Relaxed structures from a DFT study of Ir2P (Fm-3m)

They can include metastable forms and reference structures, such as a clean host or a free molecule. Learned potentials proposed many of the starting structures, and made any amorphous part.

A crystal (Ir2P), relaxed in rev-vdW-DF2:
3
Lattice="0 2.7874 2.7874 2.7874 0 2.7874 2.7874 2.7874 0" pbc="T T T"
P 0 0 0
Ir 1.394 1.394 1.394
Ir 4.181 4.181 4.181
